Relaxed structures: P6/mmm VB2(10-11) on Fm-3m Au(110)

2 cells of VB2(10-11) on 2 of Au(110), with [1-210] along [1-10]; the film is strained by +3.7% and −2.6% in the plane and +0.0% along its normal. The learned potential PET-MAD placed the film on the substrate, for up to three pairs of terminations. DFT then relaxed up to 6 Å on each side of the interface, with the rest of the substrate held and the rest of the film rigid, and the same atoms of each slab alone.

The interface (16 Au, 24 B and 12 V atoms), relaxed in r2SCAN+rVV10:
52
Lattice="2.9074 0 0 0 8.2232 0 0 0 35.84" pbc="T T F"
Au 1.46 2.052 6.706
Au 1.46 6.164 6.706
Au 0.004 4.108 7.965
Au 0.004 8.22 7.965
Au 1.458 2.054 9.549
Au 1.458 6.166 9.549
Au 0.002 0.001 10.963
Au 0.002 4.112 10.963
Au 1.451 1.961 12.438
Au 1.451 6.26 12.422
Au 2.898 4.113 13.769
Au 2.897 0.023 14.168
Au 1.442 2.224 15.31
Au 1.442 6.035 15.271
Au 2.891 4.132 16.834
Au 1.432 8.199 16.885
B 1.434 1.219 18.702
B 2.888 5.32 18.701
V 1.435 3.6 19.153
V 2.888 7.705 19.161
B 2.888 1.827 19.271
B 1.434 5.932 19.272
B 2.888 2.901 20.676
B 1.434 7.008 20.68
V 1.434 1.142 21.02
V 2.888 5.252 21.026
B 1.434 3.5 21.346
B 2.888 7.609 21.349
B 2.888 0.535 22.643
B 1.434 4.645 22.645
V 2.888 2.882 22.99
V 1.434 6.994 22.992
B 1.434 1.117 23.301
B 2.888 5.228 23.301
B 1.434 2.273 24.602
B 2.888 6.385 24.602
V 2.888 0.511 24.931
V 1.434 4.623 24.931
B 2.887 2.855 25.254
B 1.434 6.966 25.254
B 2.886 4 26.558
B 1.433 8.112 26.558
V 1.433 2.236 26.855
V 2.887 6.348 26.855
B 2.886 0.485 27.225
B 1.433 4.597 27.225
B 2.887 1.572 28.697
V 2.886 3.885 28.724
B 1.433 5.684 28.697
V 1.432 7.997 28.724
B 1.433 2.255 29.14
B 2.887 6.366 29.14

The strained slab of P6/mmm VB2(10-11) alone (24 B and 12 V atoms), relaxed in r2SCAN+rVV10:
36
Lattice="2.9074 0 0 0 8.2232 0 0 0 24" pbc="T T F"
B 1.433 1.145 6.811
B 2.886 5.257 6.811
B 2.886 1.824 7.226
V 1.433 3.614 7.218
B 1.433 5.936 7.226
V 2.886 7.725 7.218
B 2.886 2.894 8.71
B 1.433 7.005 8.71
V 1.433 1.147 9.078
V 2.886 5.259 9.078
B 1.433 3.497 9.389
B 2.886 7.609 9.389
B 2.886 0.532 10.686
B 1.433 4.644 10.686
V 2.886 2.887 11.031
V 1.433 6.999 11.031
B 1.433 1.116 11.347
B 2.886 5.228 11.347
B 1.432 2.273 12.648
B 2.886 6.385 12.648
V 2.886 0.511 12.976
V 1.432 4.623 12.976
B 2.886 2.854 13.3
B 1.432 6.966 13.3
B 2.885 4 14.604
B 1.431 8.111 14.604
V 1.432 2.236 14.901
V 2.885 6.348 14.901
B 2.885 0.485 15.271
B 1.431 4.596 15.271
B 2.885 1.572 16.742
B 1.432 5.683 16.742
V 2.884 3.885 16.77
V 1.43 7.996 16.77
B 1.432 2.255 17.186
B 2.886 6.366 17.186
